Relaxed point defects in Sr3S4Ag2 (P63mc)

Each is one defect in a periodic cell, named by the atoms that it adds and removes. Nearby atoms may have rearranged, and its site needn't be the most stable one. Unless it was free, the lattice is the bulk crystal's, which may come from another functional.

S in place of one Sr atom (Ag28S57Sr41, charge -2), relaxed in r2SCAN+rVV10:
126
Lattice="-8.4653 -7.3312 0 -10.5816 3.6656 0 2.1163 3.6656 -28.2648" pbc="T T T"
S -6.349 -3.664 -28.262
S -12.703 0.003 -28.256
S -8.467 -0.001 -28.256
S -4.235 0.002 -28.257
S -10.582 3.667 -28.257
S -6.349 3.667 -28.26
S -2.118 3.667 -28.255
Sr -8.466 -2.446 -26.583
Sr -14.819 1.221 -26.583
Sr -10.584 1.221 -26.584
Sr -6.351 1.221 -26.582
Sr -2.118 1.22 -26.583
Sr -8.467 4.886 -26.586
Sr -4.236 4.886 -26.585
S -14.816 -1.226 -24.79
S -10.584 -1.229 -24.79
S -6.351 -1.226 -24.786
S -12.7 2.438 -24.788
S -8.467 2.437 -24.789
S -4.234 2.439 -24.79
S -0.001 2.439 -24.789
Sr -8.465 -2.455 -22.943
Sr -14.813 1.213 -22.943
Sr -10.584 1.21 -22.943
Sr -6.351 1.213 -22.943
Sr -2.117 1.215 -22.944
Sr -8.464 4.875 -22.946
Sr -4.232 4.878 -22.946
S -6.341 -3.679 -21.254
S -8.473 -0.017 -21.254
S -4.234 -0.007 -21.255
S -10.582 3.655 -21.258
S -6.345 3.659 -21.254
S -2.116 3.659 -21.251
S -12.7 -0.016 -21.248
Sr -6.35 -1.233 -19.463
Sr -12.711 2.439 -19.458
Sr -8.468 2.426 -19.466
Sr -4.23 2.441 -19.451
Sr 0.021 2.432 -19.46
Sr -14.809 -1.247 -19.444
Sr -10.589 -1.239 -19.442
S -10.615 1.212 -17.86
S -6.348 1.22 -17.871
S -2.091 1.231 -17.859
S -12.705 -2.466 -17.798
S -8.457 -2.457 -17.836
S -4.244 -2.458 -17.839
S -8.435 4.85 -17.823
Ag -8.384 0.031 -16.878
Ag -4.312 0.033 -16.884
Ag -6.357 -3.71 -16.802
Ag -10.533 -3.595 -16.774
Ag -12.826 -0.046 -16.767
Ag -10.53 3.661 -16.836
Ag -6.343 3.463 -16.665
Ag -10.816 1.307 -15.215
Ag -1.881 1.321 -15.191
Ag -12.713 -2.493 -15.072
Ag -8.43 4.813 -15.084
Ag -8.322 -2.389 -14.985
Ag -4.383 -2.424 -15.001
Ag -6.344 -0.077 -14.621
S -8.759 0.029 -14.352
S -3.929 0.011 -14.367
S -6.365 -3.762 -14.176
S -10.568 -3.674 -14.137
S -12.739 -0.043 -14.129
S -10.545 3.631 -14.09
S -6.324 3.632 -14.109
Sr -8.391 2.317 -12.497
Sr -4.264 2.32 -12.502
Sr -8.443 -4.86 -12.434
Sr -10.542 -1.264 -12.438
Sr -14.852 -1.212 -12.437
Sr -12.744 2.396 -12.438
S -6.309 0.263 -11.806
S -12.677 -2.465 -10.615
S -16.969 -2.443 -10.587
S -10.531 1.216 -10.602
S -2.125 1.177 -10.596
S -8.658 -2.57 -10.514
S -4.041 -2.58 -10.521
S -6.35 1.66 -10.252
Sr -6.344 -1.246 -9.251
Sr -8.468 -4.88 -8.805
Sr -14.796 -1.254 -8.829
Sr -10.592 -1.209 -8.817
Sr -2.123 -1.246 -8.81
Sr -4.063 2.525 -8.757
Sr -8.612 2.526 -8.741
S -6.345 -3.642 -7.086
S -8.469 0.015 -7.082
S -4.226 0.014 -7.082
S -14.806 -3.654 -7.03
S -10.551 -3.637 -6.964
S -12.682 -0.008 -7.008
S -10.631 3.698 -6.978
Sr -8.421 -2.403 -5.37
Sr -4.245 -2.416 -5.392
Sr -6.349 1.21 -5.405
Sr -16.924 -2.401 -5.336
Sr -12.699 -2.426 -5.304
Sr -10.571 1.215 -5.321
Sr -2.146 1.23 -5.302
S -12.722 -4.881 -3.623
S -8.465 -4.865 -3.636
S -14.818 -1.188 -3.63
S -10.562 -1.219 -3.623
S -6.334 -1.201 -3.636
S -2.121 -1.221 -3.63
S -8.454 2.458 -3.645
Ag -10.586 -3.661 -2.683
Ag -14.825 -3.638 -2.683
Ag -6.359 -3.641 -2.683
Ag -12.689 0.009 -2.678
Ag -8.452 0.017 -2.685
Ag -4.229 0.011 -2.677
Ag -10.581 3.681 -2.692
Ag -12.702 -4.881 -0.973
Ag -8.466 -4.885 -0.981
Ag -14.817 -1.216 -0.976
Ag -10.58 -1.222 -0.978
Ag -6.35 -1.221 -0.977
Ag -2.115 -1.215 -0.978
Ag -8.469 2.447 -0.986

S in place of one Sr atom (Ag28S57Sr41, charge -4), relaxed in r2SCAN+rVV10:
126
Lattice="-8.4653 -7.3312 0 -10.5816 3.6656 0 2.1163 3.6656 -28.2648" pbc="T T T"
S -16.92 -0.002 -28.235
S -12.692 0 -28.228
S -8.458 -0.003 -28.224
S -4.226 0.002 -28.228
S -10.569 3.665 -28.224
S -6.336 3.663 -28.23
S -2.107 3.661 -28.231
Sr -8.455 -2.453 -26.57
Sr -14.806 1.216 -26.57
Sr -10.574 1.217 -26.567
Sr -6.34 1.216 -26.569
Sr -2.105 1.216 -26.567
Sr -8.455 4.883 -26.573
Sr -4.223 4.882 -26.573
S -14.802 -1.235 -24.785
S -10.57 -1.234 -24.784
S -6.336 -1.235 -24.782
S -12.687 2.433 -24.781
S -8.452 2.432 -24.784
S -4.22 2.43 -24.783
S 0.013 2.431 -24.782
Sr -8.454 -2.467 -22.936
Sr -14.795 1.204 -22.937
Sr -10.568 1.202 -22.934
Sr -6.333 1.203 -22.938
Sr -2.1 1.205 -22.929
Sr -8.445 4.863 -22.941
Sr -4.214 4.865 -22.938
S -6.327 -3.694 -21.29
S -12.684 -0.029 -21.278
S -8.454 -0.022 -21.28
S -4.223 -0.013 -21.272
S -10.556 3.646 -21.289
S -6.319 3.639 -21.271
S -2.105 3.651 -21.265
Sr -14.791 -1.268 -19.457
Sr -6.351 -1.251 -19.468
Sr -10.582 -1.241 -19.417
Sr -12.684 2.429 -19.434
Sr -8.432 2.42 -19.446
Sr -4.189 2.423 -19.4
Sr 0.046 2.41 -19.438
S -8.433 -2.493 -17.902
S -4.261 -2.486 -17.943
S -10.563 1.225 -17.948
S -2.056 1.222 -17.895
S -8.404 4.851 -17.869
S -12.684 -2.463 -17.802
S -6.327 1.183 -17.848
Ag -8.441 -0.1 -16.932
Ag -4.271 -0.118 -16.902
Ag -10.49 3.598 -16.866
Ag -10.449 -3.464 -16.651
Ag -6.291 -3.539 -16.704
Ag -6.235 3.525 -16.723
Ag -13.371 -0.234 -16.507
Ag -11.213 1.287 -15.387
Ag -1.552 1.445 -15.202
Ag -8.396 4.671 -15.176
Ag -6.391 0.739 -15.059
Ag -12.675 -2.556 -14.896
Ag -8.011 -2.086 -14.597
S -9.103 0.101 -14.536
S -3.563 0.056 -14.549
Ag -5.134 -1.848 -14.271
S -6.418 -3.953 -14.212
S -10.553 -3.688 -14.085
S -12.898 -0.1 -14.061
S -10.425 3.522 -14.08
S -6.31 3.512 -14.149
S -6.33 -0.204 -12.615
Sr -10.595 -1.275 -12.452
Sr -8.275 2.05 -12.475
Sr -4.362 2.047 -12.49
Sr -12.702 2.357 -12.469
Sr -8.485 -4.942 -12.399
Sr -14.89 -1.323 -12.418
S -12.685 -2.426 -10.574
S -2.146 1.133 -10.56
S -10.516 1.198 -10.573
S -8.737 -2.611 -10.511
S -3.971 -2.64 -10.518
S -16.996 -2.385 -10.535
S -6.344 1.83 -10.207
Sr -6.338 -1.06 -9.899
Sr -8.472 -4.865 -8.778
Sr -14.809 -1.264 -8.806
Sr -2.118 -1.252 -8.807
Sr -10.595 -1.202 -8.814
Sr -4.126 2.556 -8.762
Sr -8.553 2.554 -8.743
S -6.344 -3.693 -7.017
S -12.69 -0.001 -6.974
S -4.177 0.044 -7.033
S -8.516 0.052 -7.021
S -14.802 -3.592 -6.899
S -10.562 -3.617 -6.932
S -10.622 3.703 -6.943
Sr -8.411 -2.391 -5.407
Sr -4.256 -2.404 -5.431
Sr -6.343 1.218 -5.449
Sr -16.931 -2.401 -5.316
Sr -12.692 -2.409 -5.291
Sr -10.58 1.234 -5.333
Sr -2.137 1.248 -5.317
S -12.718 -4.873 -3.592
S -8.469 -4.85 -3.595
S -14.815 -1.17 -3.585
S -10.553 -1.203 -3.587
S -6.33 -1.19 -3.621
S -2.12 -1.211 -3.605
S -8.454 2.458 -3.609
Ag -10.588 -3.653 -2.686
Ag -14.822 -3.632 -2.687
Ag -6.355 -3.627 -2.689
Ag -12.685 0.019 -2.682
Ag -8.441 0.019 -2.689
Ag -4.224 0.016 -2.685
Ag -10.579 3.686 -2.696
Ag -12.69 -4.885 -0.966
Ag -8.458 -4.887 -0.974
Ag -14.805 -1.218 -0.965
Ag -10.571 -1.228 -0.967
Ag -6.339 -1.223 -0.978
Ag -2.104 -1.222 -0.976
Ag -8.458 2.439 -0.981

S in place of one Sr atom (Ag28S57Sr41, charge +1, atomic moments summing to 0.8 μB), loosely relaxed in r2SCAN+rVV10:
126
Lattice="-8.4653 -7.3312 0 -10.5816 3.6656 0 2.1163 3.6656 -28.2648" pbc="T T T"
Sr -8.438 -2.457 -26.577
Sr -14.787 1.209 -26.577
Sr -10.555 1.209 -26.576
Sr -6.322 1.208 -26.578
Sr -2.091 1.21 -26.577
Sr -8.439 4.874 -26.578
Sr -4.205 4.874 -26.579
S -14.795 -1.227 -24.777
S -10.564 -1.228 -24.777
S -6.333 -1.227 -24.775
S -12.681 2.439 -24.775
S -8.448 2.438 -24.776
S -4.218 2.44 -24.777
S 0.018 2.438 -24.778
Sr -8.458 -2.441 -22.965
Sr -14.807 1.224 -22.964
Sr -10.575 1.224 -22.964
Sr -6.343 1.226 -22.965
Sr -2.109 1.227 -22.968
Sr -8.458 4.891 -22.965
Sr -4.224 4.891 -22.964
S -6.345 -3.66 -21.217
S -12.695 0.007 -21.21
S -8.467 0.007 -21.215
S -4.231 0.012 -21.22
S -10.584 3.674 -21.214
S -6.345 3.677 -21.22
S -2.113 3.67 -21.219
Sr -14.82 -1.211 -19.469
Sr -10.59 -1.228 -19.481
Sr -6.351 -1.214 -19.485
Sr -12.72 2.462 -19.488
Sr -8.463 2.466 -19.494
Sr -4.238 2.463 -19.483
Sr 0.001 2.461 -19.478
S -12.71 -2.445 -17.765
S -8.462 -2.427 -17.775
S -4.253 -2.418 -17.767
S -10.603 1.242 -17.792
S -6.356 1.239 -17.79
S -2.138 1.25 -17.781
S -8.469 4.898 -17.778
Ag -12.76 0.011 -16.886
Ag -8.474 0.053 -16.921
Ag -10.593 3.727 -16.882
Ag -10.545 -3.613 -16.813
Ag -6.347 -3.628 -16.812
Ag -4.255 0.029 -16.839
Ag -6.379 3.637 -16.793
Ag -10.786 1.294 -15.173
Ag -12.783 -2.428 -15.114
Ag -2.241 1.257 -15.128
Ag -8.522 4.934 -15.098
Ag -8.422 -2.351 -15.003
Ag -4.39 -2.365 -14.991
Ag -6.464 1.105 -15.021
S -8.698 0.099 -14.345
S -12.814 0.042 -14.179
S -4.309 0.053 -14.162
S -10.704 3.709 -14.17
S -10.605 -3.612 -14.135
S -6.411 -3.647 -14.146
S -6.408 3.662 -14.114
Sr -8.6 2.466 -12.552
Sr -8.473 -4.874 -12.514
Sr -10.693 -1.139 -12.535
Sr -4.239 2.456 -12.521
Sr -14.897 -1.163 -12.432
Sr -12.854 2.469 -12.429
S -6.94 -0.871 -11.679
S -8.377 -2.091 -10.717
S -6.598 0.982 -10.712
S -10.575 1.23 -10.652
S -16.946 -2.469 -10.629
S -12.671 -2.526 -10.634
S -2.093 1.274 -10.628
S -4.035 -2.577 -10.476
Sr -8.397 -4.975 -8.758
Sr -6.128 -1.355 -8.793
Sr -14.748 -1.298 -8.778
Sr -10.617 -1.162 -8.777
Sr -12.636 2.414 -8.771
Sr -8.515 2.425 -8.769
Sr -4.112 2.44 -8.763
S -14.767 -3.75 -7.092
S -10.503 -3.667 -7.101
S -6.299 -3.731 -7.061
S -8.398 -0.047 -7.115
S -4.163 -0.005 -7.058
S -12.655 -0.026 -7.013
S -10.539 3.649 -7.025
Sr -16.865 -2.481 -5.28
Sr -12.649 -2.478 -5.293
Sr -8.401 -2.461 -5.318
Sr -4.185 -2.469 -5.287
Sr -10.519 1.179 -5.281
Sr -6.308 1.175 -5.315
Sr -2.067 1.204 -5.274
S -12.656 -4.919 -3.65
S -8.41 -4.911 -3.648
S -14.761 -1.253 -3.643
S -10.53 -1.262 -3.645
S -6.301 -1.251 -3.643
S -2.065 -1.25 -3.643
S -8.41 2.409 -3.641
Ag -14.764 -3.696 -2.657
Ag -10.536 -3.697 -2.66
Ag -6.302 -3.69 -2.654
Ag -12.647 -0.03 -2.654
Ag -8.418 -0.033 -2.654
Ag -4.188 -0.026 -2.656
Ag -10.531 3.641 -2.657
Ag -12.66 -4.903 -0.953
Ag -8.43 -4.904 -0.955
Ag -14.78 -1.242 -0.951
Ag -10.547 -1.241 -0.955
Ag -2.079 -1.241 -0.956
Ag -8.429 2.425 -0.951
Ag -6.313 -1.241 -0.949
S -14.782 -3.681 -0.001
S -10.551 -3.68 -0.002
S -6.317 -3.68 -0.001
S -12.668 -0.015 -0.002
S -8.436 -0.015 -0.001
S -4.2 -0.013 -0.002
S -10.551 3.651 -0.001

S in place of one Sr atom (Ag28S57Sr41, charge -1, atomic moments summing to 0.8 μB), loosely relaxed in r2SCAN+rVV10:
126
Lattice="-8.4653 -7.3312 0 -10.5816 3.6656 0 2.1163 3.6656 -28.2648" pbc="T T T"
S -6.348 -3.665 -28.262
S -12.7 0 -28.258
S -8.465 -0.002 -28.257
S -4.232 0 -28.258
S -10.581 3.664 -28.257
S -6.348 3.666 -28.261
S -2.117 3.665 -28.257
Sr -8.467 -2.446 -26.581
Sr -14.816 1.219 -26.581
Sr -10.583 1.218 -26.58
Sr -6.35 1.22 -26.58
Sr -2.118 1.222 -26.58
Sr -8.464 4.885 -26.582
Sr -4.234 4.886 -26.577
S -14.817 -1.223 -24.774
S -10.579 -1.225 -24.776
S -6.35 -1.227 -24.773
S -12.7 2.441 -24.774
S -8.466 2.44 -24.773
S -4.235 2.439 -24.775
S 0 2.44 -24.775
Sr -8.467 -2.45 -22.952
Sr -10.585 1.214 -22.954
Sr -6.348 1.216 -22.954
Sr -2.119 1.219 -22.952
Sr -8.465 4.885 -22.954
Sr -4.23 4.884 -22.96
Sr -14.814 1.216 -22.95
S -6.347 -3.672 -21.231
S -12.699 -0.01 -21.227
S -8.47 -0.007 -21.232
S -4.233 -0.002 -21.227
S -10.583 3.66 -21.231
S -6.346 3.665 -21.235
S -2.118 3.659 -21.229
Sr -14.814 -1.229 -19.454
Sr -10.589 -1.239 -19.466
Sr -6.35 -1.231 -19.473
Sr -12.707 2.435 -19.478
Sr -8.459 2.44 -19.478
Sr 0.015 2.444 -19.47
Sr -4.24 2.452 -19.469
S -12.711 -2.458 -17.789
S -8.459 -2.44 -17.808
S -4.235 -2.436 -17.801
S -10.603 1.215 -17.823
S -6.349 1.213 -17.82
S -2.107 1.23 -17.823
S -8.445 4.868 -17.812
Ag -8.453 0.069 -16.873
Ag -4.242 0.068 -16.872
Ag -6.342 -3.677 -16.813
Ag -10.552 -3.583 -16.802
Ag -12.797 -0.034 -16.786
Ag -10.531 3.679 -16.843
Ag -6.355 3.522 -16.7
Ag -10.741 1.278 -15.177
Ag -1.97 1.3 -15.181
Ag -12.72 -2.478 -15.065
Ag -8.451 4.84 -15.068
Ag -8.361 -2.413 -14.984
Ag -4.347 -2.438 -14.966
Ag -6.347 -0.098 -14.949
S -8.69 0.01 -14.286
S -4.003 0.005 -14.291
S -10.561 -3.671 -14.153
S -6.364 -3.731 -14.184
S -12.71 -0.021 -14.136
S -10.587 3.648 -14.124
S -6.339 3.661 -14.122
Sr -8.421 2.384 -12.495
Sr -4.257 2.383 -12.497
Sr -8.443 -4.861 -12.413
Sr -10.557 -1.273 -12.396
Sr -14.849 -1.199 -12.424
Sr -12.72 2.391 -12.395
S -6.334 0.254 -11.912
S -16.958 -2.452 -10.612
S -12.696 -2.476 -10.631
S -10.515 1.208 -10.625
S -2.144 1.171 -10.626
S -8.641 -2.563 -10.537
S -4.048 -2.564 -10.534
S -6.347 1.572 -10.308
Sr -6.346 -1.28 -9.222
Sr -8.472 -4.893 -8.785
Sr -14.792 -1.256 -8.804
Sr -10.592 -1.218 -8.792
Sr -2.11 -1.25 -8.782
Sr -8.612 2.516 -8.724
Sr -4.062 2.515 -8.738
S -14.803 -3.684 -7.055
S -6.339 -3.649 -7.1
S -8.453 0.004 -7.097
S -4.237 -0.002 -7.103
S -10.548 -3.642 -6.971
S -12.687 -0.016 -7.013
S -10.623 3.685 -6.981
Sr -8.42 -2.417 -5.365
Sr -4.244 -2.426 -5.38
Sr -6.345 1.198 -5.389
Sr -16.919 -2.412 -5.333
Sr -12.699 -2.437 -5.301
Sr -10.57 1.202 -5.316
Sr -2.144 1.22 -5.301
S -8.452 2.451 -3.652
S -12.717 -4.889 -3.631
S -8.461 -4.877 -3.644
S -14.815 -1.201 -3.638
S -10.562 -1.231 -3.631
S -6.337 -1.213 -3.642
S -2.118 -1.229 -3.636
Ag -10.581 -3.671 -2.68
Ag -6.353 -3.652 -2.68
Ag -14.822 -3.65 -2.682
Ag -12.688 0.002 -2.676
Ag -8.452 0.01 -2.683
Ag -4.23 0.003 -2.676
Ag -10.577 3.672 -2.688
Ag -12.698 -4.886 -0.974
Ag -8.463 -4.888 -0.982
Ag -14.815 -1.221 -0.976
Ag -10.579 -1.226 -0.979
Ag -6.348 -1.225 -0.977
Ag -2.113 -1.221 -0.977
Ag -8.466 2.442 -0.986

S in place of one Sr atom (Ag28S57Sr41, charge -3, atomic moments summing to 0.7 μB), loosely relaxed in r2SCAN+rVV10:
126
Lattice="-8.4653 -7.3312 0 -10.5816 3.6656 0 2.1163 3.6656 -28.2648" pbc="T T T"
S -16.917 -0.004 -28.259
S -12.69 -0.003 -28.253
S -6.336 3.662 -28.254
S -2.103 3.659 -28.253
S -8.456 -0.006 -28.248
S -4.224 -0.001 -28.249
S -10.568 3.66 -28.248
Sr -8.453 -2.453 -26.589
Sr -14.801 1.215 -26.587
Sr -10.572 1.215 -26.584
Sr -6.339 1.216 -26.588
Sr -2.104 1.214 -26.585
Sr -8.452 4.881 -26.589
Sr -4.22 4.882 -26.591
S -14.8 -1.229 -24.794
S -10.566 -1.232 -24.791
S -6.335 -1.23 -24.788
S -12.685 2.436 -24.787
S -8.45 2.432 -24.788
S -4.22 2.436 -24.79
S 0.013 2.435 -24.79
Sr -8.449 -2.457 -22.937
Sr -14.795 1.211 -22.936
Sr -10.571 1.21 -22.933
Sr -6.332 1.209 -22.931
Sr -2.102 1.213 -22.934
Sr -8.446 4.873 -22.944
Sr -4.214 4.88 -22.941
S -6.329 -3.687 -21.273
S -12.682 -0.019 -21.26
S -8.459 -0.018 -21.27
S -4.217 -0.007 -21.264
S -10.565 3.659 -21.271
S -6.32 3.659 -21.269
S -2.099 3.66 -21.257
Sr -14.789 -1.247 -19.453
Sr -6.347 -1.246 -19.474
Sr -8.439 2.435 -19.475
Sr -10.574 -1.238 -19.422
Sr -12.699 2.431 -19.444
Sr -4.199 2.442 -19.441
Sr 0.041 2.427 -19.448
S -4.257 -2.465 -17.888
S -10.575 1.228 -17.927
S -6.323 1.207 -17.902
S -2.071 1.236 -17.87
S -8.432 -2.483 -17.847
S -12.685 -2.447 -17.789
S -8.416 4.857 -17.847
Ag -8.406 -0.032 -16.954
Ag -4.271 -0.091 -16.925
Ag -6.264 -3.652 -16.758
Ag -10.539 3.604 -16.843
Ag -10.495 -3.599 -16.746
Ag -6.248 3.499 -16.741
Ag -13.269 -0.148 -16.522
Ag -10.968 1.166 -15.357
Ag -1.771 1.321 -15.16
Ag -8.411 4.627 -15.175
Ag -12.66 -2.548 -14.986
Ag -6.369 0.836 -14.909
Ag -8.204 -2.282 -14.842
S -8.812 0.102 -14.465
S -3.881 0.067 -14.479
S -6.397 -3.95 -14.231
S -10.522 -3.683 -14.13
S -12.766 -0.09 -14.075
S -10.498 3.548 -14.104
S -6.305 3.553 -14.145
Ag -5.518 -1.727 -13.777
Sr -14.847 -1.275 -12.454
Sr -10.503 -1.245 -12.465
Sr -12.757 2.385 -12.51
Sr -8.464 -4.93 -12.419
Sr -8.337 2.218 -12.419
Sr -4.292 2.236 -12.428
S -6.304 0.049 -12.141
S -4.025 -2.621 -10.559
S -12.653 -2.46 -10.629
S -16.973 -2.442 -10.586
S -2.122 1.143 -10.583
S -10.537 1.212 -10.596
S -8.662 -2.598 -10.532
S -6.342 1.771 -10.185
Sr -6.336 -1.148 -9.446
Sr -8.462 -4.879 -8.809
Sr -14.792 -1.278 -8.845
Sr -10.578 -1.221 -8.843
Sr -12.704 2.398 -8.844
Sr -4.098 2.533 -8.755
Sr -8.569 2.526 -8.739
S -6.334 -3.664 -7.089
S -8.475 0.015 -7.075
S -4.209 0.005 -7.087
S -14.8 -3.614 -6.951
S -10.548 -3.638 -6.96
S -12.674 -0.017 -7.015
S -10.627 3.69 -6.977
Sr -8.406 -2.409 -5.399
Sr -4.246 -2.429 -5.423
Sr -6.341 1.205 -5.433
Sr -16.923 -2.401 -5.332
Sr -12.689 -2.424 -5.302
Sr -10.567 1.207 -5.336
Sr -2.144 1.225 -5.318
S -12.717 -4.888 -3.617
S -8.466 -4.868 -3.624
S -14.812 -1.187 -3.612
S -10.549 -1.223 -3.613
S -6.326 -1.208 -3.635
S -2.116 -1.231 -3.629
S -8.45 2.447 -3.639
Ag -10.585 -3.67 -2.689
Ag -14.82 -3.645 -2.693
Ag -6.356 -3.646 -2.69
Ag -12.681 0.001 -2.685
Ag -8.44 0.008 -2.695
Ag -4.221 0.001 -2.691
Ag -10.576 3.671 -2.704
Ag -12.691 -4.891 -0.98
Ag -8.456 -4.891 -0.984
Ag -14.808 -1.222 -0.975
Ag -10.568 -1.232 -0.981
Ag -6.338 -1.226 -0.982
Ag -2.1 -1.23 -0.986
Ag -8.455 2.436 -0.996

Ag in place of one S atom (Ag29S55Sr42, charge -1), loosely relaxed in r2SCAN+rVV10:
126
Lattice="-8.4653 -7.3312 0 -10.5816 3.6656 0 2.1163 3.6656 -28.2648" pbc="T T T"
S -12.696 0.004 -28.259
S -4.212 -0.003 -28.253
S -8.502 0.074 -28.228
S -6.296 3.56 -28.233
S -10.593 3.683 -28.24
S -2.085 3.69 -28.246
Sr -8.464 -2.412 -26.578
Sr -6.333 1.145 -26.584
Sr -14.807 1.199 -26.583
Sr -10.605 1.226 -26.563
Sr -2.111 1.24 -26.572
Sr -4.237 4.88 -26.586
Sr -8.415 4.715 -26.509
S -6.337 -1.264 -24.732
S -14.805 -1.248 -24.713
S -10.581 -1.236 -24.746
S -12.713 2.44 -24.741
S -8.46 2.372 -24.688
S -4.233 2.434 -24.732
S 0.026 2.43 -24.746
Sr -8.466 -2.463 -22.943
Sr -14.806 1.204 -22.933
Sr -10.587 1.203 -22.937
Sr -6.338 1.2 -22.936
Sr -2.109 1.213 -22.943
Sr -8.463 4.872 -22.925
Sr -4.227 4.872 -22.941
S -6.348 -3.678 -21.186
S -12.692 -0.014 -21.186
S -8.466 -0.015 -21.189
S -4.226 -0.011 -21.191
S -10.583 3.651 -21.191
S -6.343 3.654 -21.188
S -2.116 3.654 -21.192
Sr -10.578 -1.236 -19.452
Sr -6.346 -1.23 -19.453
Sr -12.7 2.436 -19.453
Sr -8.463 2.433 -19.456
Sr -4.229 2.432 -19.454
Sr -0.004 2.434 -19.453
Sr -14.811 -1.231 -19.449
S -12.696 -2.454 -17.778
S -4.231 -2.453 -17.777
S -8.463 -2.45 -17.779
S -10.58 1.215 -17.781
S -6.348 1.216 -17.779
S -2.116 1.214 -17.776
S -8.467 4.88 -17.78
Ag -10.577 -3.671 -16.793
Ag -6.351 -3.673 -16.792
Ag -12.691 -0.01 -16.796
Ag -8.465 -0.006 -16.793
Ag -4.23 -0.007 -16.794
Ag -10.578 3.655 -16.794
Ag -6.353 3.661 -16.794
Ag -12.703 -2.442 -15.104
Ag -8.47 -2.441 -15.107
Ag -4.237 -2.445 -15.108
Ag -10.584 1.216 -15.106
Ag -6.352 1.219 -15.108
Ag -2.119 1.22 -15.107
Ag -8.468 4.887 -15.106
S -10.585 -3.667 -14.122
S -6.354 -3.666 -14.122
S -12.702 0 -14.122
S -8.467 0 -14.12
S -4.235 -0.002 -14.122
S -10.585 3.663 -14.123
S -6.353 3.664 -14.122
Sr -14.818 -1.218 -12.452
Sr -10.585 -1.219 -12.451
Sr -6.35 -1.22 -12.451
Sr -4.235 2.444 -12.453
Sr -8.469 -4.886 -12.449
Sr -12.701 2.447 -12.445
Sr -8.469 2.446 -12.447
S -16.933 -2.434 -10.643
S -12.703 -2.44 -10.644
S -8.468 -2.437 -10.639
S -4.237 -2.439 -10.642
S -10.587 1.227 -10.644
S -6.352 1.229 -10.645
S -2.122 1.232 -10.64
Sr -8.468 -4.88 -8.822
Sr -14.815 -1.212 -8.823
Sr -10.59 -1.204 -8.828
Sr -6.349 -1.204 -8.827
Sr -2.121 -1.211 -8.823
Sr -8.473 2.46 -8.829
Sr -4.242 2.45 -8.82
S -14.821 -3.654 -7.096
S -10.591 -3.643 -7.118
S -6.342 -3.645 -7.115
S -12.702 0.014 -7.09
S -8.468 0.032 -7.109
S -4.244 0.01 -7.089
S -10.588 3.674 -7.09
Sr -8.466 -2.398 -5.37
Sr -16.928 -2.416 -5.337
Sr -12.7 -2.434 -5.336
Sr -4.239 -2.432 -5.324
Sr -10.582 1.238 -5.322
Sr -6.366 1.249 -5.319
Sr -2.131 1.258 -5.339
S -8.467 -4.795 -3.789
S -12.706 -4.862 -3.673
S -14.823 -1.205 -3.669
S -10.579 -1.212 -3.689
S -6.349 -1.212 -3.679
S -2.116 -1.204 -3.676
S -8.498 2.474 -3.627
Ag -10.623 3.785 -2.789
Ag -10.549 -3.661 -2.653
Ag -14.796 -3.633 -2.669
Ag -12.686 -0.07 -2.692
Ag -8.465 -0.049 -2.67
Ag -4.302 0.064 -2.684
Ag -6.407 -3.685 -2.648
Ag -2.28 -1.31 -1.093
Ag -8.521 -4.963 -0.969
Ag -12.664 -4.855 -0.968
Ag -6.309 -1.259 -0.98
Ag -14.806 -1.198 -0.966
Ag -10.58 -1.204 -0.983
Ag -8.346 2.315 -0.993
Ag -10.585 3.512 -0.128
